Relaxed structures from a DFT study of these cases:
- a 2-atom Al cluster on Si(111), with one H on each top Si atom
- a single Al adatom on Si(111), with one H on each top Si atom
- a 3-atom Al cluster on Si(111), with one H on each top Si atom
- a 4-atom Al cluster on Si(111), with one H on each top Si atom
- a 5-atom Al cluster on Si(111), with one H on each top Si atom
- a 6-atom Al cluster on Si(111), with one H on each top Si atom

They can include metastable forms and reference structures, such as a clean host or a free molecule. Learned potentials proposed many of the starting structures, and made any amorphous part.

A slab (Al6H18Si54), relaxed in r2SCAN+rVV10 with the first 27 atoms held:
78
Lattice="11.531 0 0 -5.7655 9.9861 0 0 0 28.5" pbc="T T F"
H 1.922 1.11 2
H 5.766 1.11 2
H 9.609 1.11 2
H 0 4.438 2
H 3.844 4.438 2
H 7.687 4.438 2
H -1.922 7.767 2
H 1.922 7.767 2
H 5.766 7.767 2
Si 1.922 1.11 3.496
Si 5.766 1.11 3.496
Si 9.609 1.11 3.496
Si 0 4.438 3.496
Si 3.844 4.438 3.496
Si 7.687 4.438 3.496
Si -1.922 7.767 3.496
Si 1.922 7.767 3.496
Si 5.766 7.767 3.496
Si 0 0 4.28
Si 3.844 0 4.28
Si 7.687 0 4.28
Si -1.922 3.329 4.28
Si 1.922 3.329 4.28
Si 5.766 3.329 4.28
Si -3.844 6.657 4.28
Si 0 6.657 4.28
Si 3.844 6.657 4.28
Si 0.001 0.004 6.628
Si 3.843 0.003 6.628
Si 7.69 0.003 6.626
Si 1.922 3.331 6.624
Si 5.781 3.319 6.637
Si 9.599 3.32 6.635
Si -3.844 6.659 6.628
Si 0.002 6.655 6.616
Si 3.844 6.657 6.619
Si 0.001 2.224 7.411
Si 3.846 2.225 7.409
Si -1.917 5.546 7.398
Si 5.762 5.545 7.402
Si 1.923 5.552 7.4
Si -3.844 8.879 7.413
Si 0.003 8.874 7.39
Si 3.844 8.875 7.399
Si 7.691 2.205 7.47
Si -1.891 5.571 9.742
Si 1.919 5.566 9.744
Si 5.737 5.573 9.75
Si 0.005 8.875 9.732
Si 3.842 8.889 9.743
Si 0.006 2.233 9.76
Si 3.825 2.239 9.762
Si -3.844 8.882 9.764
Si 7.697 2.239 9.883
Si 1.918 1.114 10.529
Si 5.735 1.106 10.492
Si 9.644 1.105 10.547
Si 0.012 4.45 10.528
Si 3.829 4.456 10.527
Si 7.69 4.507 10.478
Si -1.915 7.783 10.52
Si 1.925 7.781 10.516
Si 5.758 7.786 10.525
H 5.578 0.91 12.018
H 9.742 1.006 12.048
H 1.921 1.118 12.025
H 0.028 4.47 12.022
H 3.8 4.473 12.025
H 7.658 5.11 11.985
H -1.897 7.775 12.015
H 1.917 7.778 12.011
H 5.748 7.778 12.02
Al 7.694 3.651 12.947
Al 6.309 1.55 13.739
Al 8.774 1.603 14.24
Al 5.565 3.956 14.362
Al -2.016 4.05 14.717
Al 7.409 3.916 16.072

A slab (Al6H18Si54), relaxed in r2SCAN+rVV10 with the first 27 atoms held:
78
Lattice="11.531 0 0 -5.7655 9.9861 0 0 0 28.5" pbc="T T F"
H 1.922 1.11 2
H 5.766 1.11 2
H 9.609 1.11 2
H 0 4.438 2
H 3.844 4.438 2
H 7.687 4.438 2
H -1.922 7.767 2
H 1.922 7.767 2
H 5.766 7.767 2
Si 1.922 1.11 3.496
Si 5.766 1.11 3.496
Si 9.609 1.11 3.496
Si 0 4.438 3.496
Si 3.844 4.438 3.496
Si 7.687 4.438 3.496
Si -1.922 7.767 3.496
Si 1.922 7.767 3.496
Si 5.766 7.767 3.496
Si 0 0 4.28
Si 3.844 0 4.28
Si 7.687 0 4.28
Si -1.922 3.329 4.28
Si 1.922 3.329 4.28
Si 5.766 3.329 4.28
Si -3.844 6.657 4.28
Si 0 6.657 4.28
Si 3.844 6.657 4.28
Si 3.848 0.008 6.629
Si -1.918 3.329 6.624
Si 1.932 3.322 6.634
Si 5.766 3.328 6.628
Si -0.01 6.665 6.628
Si 3.842 6.657 6.63
Si 7.686 6.657 6.627
Si 1.92 9.979 6.632
Si 5.758 9.982 6.63
Si 0.003 2.217 7.403
Si 3.858 2.217 7.446
Si 7.691 2.216 7.392
Si -1.925 5.546 7.412
Si 1.911 5.55 7.387
Si 5.764 5.546 7.412
Si -3.842 8.883 7.39
Si -0.005 8.883 7.431
Si 3.837 8.87 7.439
Si 7.675 2.212 9.734
Si 1.907 5.55 9.726
Si -3.83 8.875 9.727
Si 0.016 2.222 9.753
Si 3.876 2.2 9.822
Si 5.764 5.538 9.763
Si -1.926 5.574 9.764
Si -0.023 8.885 9.795
Si 3.833 8.86 9.814
Si 1.926 1.094 10.527
Si 9.607 1.124 10.5
Si -0.007 4.444 10.512
Si 7.692 4.426 10.509
Si 3.819 4.454 10.508
Si 5.8 7.761 10.509
Si 1.894 7.733 10.604
Si -1.948 7.782 10.604
Si 5.821 1.097 10.669
H 1.891 1.069 12.026
H 9.595 1.172 12.007
H 0.024 4.438 12.011
H 7.675 4.385 12.005
H 3.746 4.547 11.996
H 5.915 7.746 12.002
Al 0.562 7.721 12.782
Al 3.16 8.111 12.997
Al 7.268 0.245 13.086
Al 5.613 1.98 13.126
Al -2.066 7.339 13.056
H 5.055 3.424 13.416
Al -1.262 9.619 13.516
H -2.779 6.053 13.644
H 1.81 7.23 13.821

A slab (Al6H18Si54), relaxed in PBEsol with the first 27 atoms held:
78
Lattice="11.531 0 0 -5.7655 9.9861 0 0 0 28.5" pbc="T T F"
H 1.922 1.11 2
H 5.766 1.11 2
H 9.609 1.11 2
H 0 4.438 2
H 3.844 4.438 2
H 7.687 4.438 2
H -1.922 7.767 2
H 1.922 7.767 2
H 5.766 7.767 2
Si 1.922 1.11 3.496
Si 5.766 1.11 3.496
Si 9.609 1.11 3.496
Si 0 4.438 3.496
Si 3.844 4.438 3.496
Si 7.687 4.438 3.496
Si -1.922 7.767 3.496
Si 1.922 7.767 3.496
Si 5.766 7.767 3.496
Si 0 0 4.28
Si 3.844 0 4.28
Si 7.687 0 4.28
Si -1.922 3.329 4.28
Si 1.922 3.329 4.28
Si 5.766 3.329 4.28
Si -3.844 6.657 4.28
Si 0 6.657 4.28
Si 3.844 6.657 4.28
Si -1.921 3.33 6.616
Si 1.924 3.332 6.628
Si 5.761 3.331 6.627
Si -3.844 6.661 6.63
Si -0.001 6.66 6.628
Si 3.843 6.654 6.627
Si -5.758 9.983 6.623
Si -1.925 9.983 6.632
Si 1.92 9.984 6.617
Si -0.002 2.218 7.389
Si 3.842 2.216 7.416
Si 7.689 2.218 7.379
Si -1.923 5.545 7.401
Si 5.767 5.55 7.417
Si 1.919 5.55 7.419
Si -3.843 8.875 7.435
Si 0.002 8.879 7.412
Si 3.845 8.88 7.384
Si -0.004 2.213 9.73
Si 7.698 2.219 9.716
Si 3.84 8.886 9.723
Si 3.836 2.222 9.768
Si -1.926 5.583 9.759
Si 1.92 5.554 9.772
Si 5.763 5.55 9.769
Si -3.82 8.865 9.809
Si -0.031 8.864 9.776
Si 1.912 1.12 10.533
Si 5.776 1.123 10.496
Si 9.607 1.111 10.493
Si -0.011 4.43 10.497
Si 3.841 4.441 10.528
Si 7.689 4.428 10.502
Si 1.928 7.782 10.51
Si 5.747 7.773 10.518
Si -1.923 7.763 10.695
H 9.602 1.111 12
H 1.863 1.184 12.039
H 5.825 1.164 12.012
H -0.045 4.405 12.015
H 3.843 4.439 12.034
H 7.685 4.363 12.014
H 1.977 7.812 12.02
H 5.675 7.789 12.029
Al -1.893 6.108 12.834
Al -0.659 8.777 12.839
Al -3.313 8.384 12.888
H -0.2 6.924 12.985
Al -0.411 7.053 14.871
Al -3.092 6.791 14.996
Al -1.962 9.258 14.997

A slab (Al6H18Si54), relaxed in rev-vdW-DF2 with the first 27 atoms held:
78
Lattice="11.531 0 0 -5.7655 9.9861 0 0 0 28.5" pbc="T T F"
H 1.922 1.11 2
H 5.766 1.11 2
H 9.609 1.11 2
H 0 4.438 2
H 3.844 4.438 2
H 7.687 4.438 2
H -1.922 7.767 2
H 1.922 7.767 2
H 5.766 7.767 2
Si 1.922 1.11 3.496
Si 5.766 1.11 3.496
Si 9.609 1.11 3.496
Si 0 4.438 3.496
Si 3.844 4.438 3.496
Si 7.687 4.438 3.496
Si -1.922 7.767 3.496
Si 1.922 7.767 3.496
Si 5.766 7.767 3.496
Si 0 0 4.28
Si 3.844 0 4.28
Si 7.687 0 4.28
Si -1.922 3.329 4.28
Si 1.922 3.329 4.28
Si 5.766 3.329 4.28
Si -3.844 6.657 4.28
Si 0 6.657 4.28
Si 3.844 6.657 4.28
Si 3.846 0.001 6.637
Si 7.687 0 6.631
Si 11.529 0.001 6.637
Si 1.922 3.329 6.638
Si 5.765 3.327 6.637
Si 9.609 3.326 6.637
Si -3.844 6.657 6.64
Si 0.002 6.659 6.637
Si 3.842 6.658 6.637
Si 0 2.219 7.433
Si 3.843 2.219 7.433
Si 7.687 2.215 7.428
Si -1.919 5.546 7.428
Si 1.922 5.548 7.434
Si 5.763 5.546 7.428
Si -3.844 8.88 7.427
Si 0.003 8.879 7.43
Si 3.84 8.879 7.428
Si -0.003 2.218 9.793
Si 3.845 2.218 9.793
Si 7.687 2.206 9.784
Si -1.911 5.54 9.785
Si 5.754 5.541 9.785
Si 1.922 5.55 9.793
Si -3.845 8.89 9.785
Si 0.012 8.883 9.789
Si 3.832 8.883 9.786
Si 7.687 4.432 10.516
Si -1.918 7.769 10.515
Si 5.76 7.769 10.515
Si 1.921 1.117 10.567
Si 5.763 1.112 10.572
Si 9.611 1.111 10.571
Si 0.006 4.434 10.568
Si 3.837 4.434 10.568
Si 1.922 7.764 10.572
H 7.687 4.401 12.045
H -1.904 7.778 12.044
H 5.737 7.783 12.044
H 1.921 1.113 12.073
H 5.765 1.115 12.077
H 9.61 1.111 12.077
H 0.002 4.437 12.074
H 3.842 4.437 12.074
H 1.924 7.764 12.078
Al -1.203 8.201 14.149
Al 7.706 3.699 14.2
Al 5.109 8.191 14.177
Al -2.526 5.96 14.89
Al 6.427 5.96 14.922
Al -3.813 8.193 14.871

A slab (Al6H18Si54), relaxed in PBEsol with the first 27 atoms held:
78
Lattice="11.531 0 0 -5.7655 9.9861 0 0 0 28.5" pbc="T T F"
H 1.922 1.11 2
H 5.766 1.11 2
H 9.609 1.11 2
H 0 4.438 2
H 3.844 4.438 2
H 7.687 4.438 2
H -1.922 7.767 2
H 1.922 7.767 2
H 5.766 7.767 2
Si 1.922 1.11 3.496
Si 5.766 1.11 3.496
Si 9.609 1.11 3.496
Si 0 4.438 3.496
Si 3.844 4.438 3.496
Si 7.687 4.438 3.496
Si -1.922 7.767 3.496
Si 1.922 7.767 3.496
Si 5.766 7.767 3.496
Si 0 0 4.28
Si 3.844 0 4.28
Si 7.687 0 4.28
Si -1.922 3.329 4.28
Si 1.922 3.329 4.28
Si 5.766 3.329 4.28
Si -3.844 6.657 4.28
Si 0 6.657 4.28
Si 3.844 6.657 4.28
Si 0.004 0.001 6.628
Si 3.843 0.003 6.627
Si 7.689 0.008 6.623
Si 1.921 3.324 6.628
Si 5.768 3.328 6.629
Si 9.604 3.327 6.632
Si -3.842 6.655 6.627
Si -0.004 6.654 6.618
Si 3.843 6.659 6.616
Si -0.004 2.219 7.417
Si 3.846 2.221 7.417
Si 7.684 2.221 7.434
Si -1.921 5.547 7.416
Si 1.921 5.55 7.382
Si 5.761 5.55 7.398
Si -3.841 8.873 7.415
Si 0.004 8.874 7.383
Si 3.843 8.876 7.392
Si 1.938 5.557 9.721
Si 0.008 8.863 9.721
Si 3.837 8.881 9.735
Si -0.001 2.209 9.77
Si 3.845 2.222 9.77
Si 7.69 2.249 9.806
Si -1.95 5.527 9.779
Si 5.798 5.524 9.754
Si -3.83 8.874 9.767
Si 1.925 1.107 10.527
Si 5.763 1.088 10.506
Si 9.61 1.101 10.539
Si 0.02 4.442 10.489
Si 3.846 4.447 10.514
Si -1.903 7.762 10.514
Si 1.925 7.765 10.497
Si 5.761 7.762 10.482
Si 7.681 4.44 10.702
H 5.747 1.025 12.023
H 9.64 1.026 12.043
H 1.925 1.105 12.033
H 0.056 4.464 12.011
H 3.784 4.475 12.022
H 5.746 7.724 12.009
H -1.854 7.805 12.021
H 1.919 7.763 12.003
Al 7.297 2.942 12.881
Al -2.27 4.781 12.857
Al 6.391 5.483 12.856
H -3.451 6.303 13.009
Al -3.479 6.026 14.891
Al 8.802 3.439 14.999
Al 6.173 4.088 14.997

A slab (Al6H18Si54), relaxed in rev-vdW-DF2 with the first 27 atoms held:
78
Lattice="11.531 0 0 -5.7655 9.9861 0 0 0 28.5" pbc="T T F"
H 1.922 1.11 2
H 5.766 1.11 2
H 9.609 1.11 2
H 0 4.438 2
H 3.844 4.438 2
H 7.687 4.438 2
H -1.922 7.767 2
H 1.922 7.767 2
H 5.766 7.767 2
Si 1.922 1.11 3.496
Si 5.766 1.11 3.496
Si 9.609 1.11 3.496
Si 0 4.438 3.496
Si 3.844 4.438 3.496
Si 7.687 4.438 3.496
Si -1.922 7.767 3.496
Si 1.922 7.767 3.496
Si 5.766 7.767 3.496
Si 0 0 4.28
Si 3.844 0 4.28
Si 7.687 0 4.28
Si -1.922 3.329 4.28
Si 1.922 3.329 4.28
Si 5.766 3.329 4.28
Si -3.844 6.657 4.28
Si 0 6.657 4.28
Si 3.844 6.657 4.28
Si 0.004 0 6.636
Si 3.843 0.002 6.635
Si 7.689 0.013 6.636
Si 1.921 3.325 6.635
Si 5.769 3.329 6.642
Si 9.603 3.329 6.645
Si -0.008 6.652 6.63
Si 3.849 6.657 6.628
Si 7.688 6.653 6.641
Si -0.004 2.219 7.433
Si 3.845 2.22 7.432
Si 5.766 5.547 7.437
Si 1.923 5.552 7.397
Si -3.841 8.874 7.431
Si 0.006 8.873 7.399
Si 3.841 8.876 7.409
Si 7.684 2.226 7.469
Si -1.925 5.545 7.452
Si 1.938 5.559 9.742
Si 0.009 8.863 9.742
Si 0 2.209 9.793
Si 3.842 2.218 9.791
Si -1.955 5.522 9.832
Si 5.802 5.52 9.809
Si -3.83 8.875 9.791
Si 3.834 8.883 9.76
Si 7.686 2.255 9.857
Si 5.755 1.082 10.542
Si 0.029 4.44 10.522
Si 3.837 4.442 10.549
Si 1.924 7.765 10.536
Si 5.759 7.77 10.515
Si 1.924 1.107 10.565
Si 9.613 1.099 10.575
Si -1.902 7.768 10.55
Si 7.68 4.441 10.801
H 5.702 0.992 12.049
H 0.109 4.448 12.037
H 1.916 7.76 12.042
H 5.74 7.777 12.038
H 9.669 1.013 12.076
H 1.924 1.106 12.072
H 3.742 4.451 12.051
H -1.847 7.846 12.053
Al -2.256 4.801 13.022
Al 6.388 5.548 13.029
Al 7.276 2.995 13.064
H -3.443 6.328 13.14
Al -3.433 6.109 15.042
Al 8.818 3.466 15.185
Al 6.157 4.171 15.189
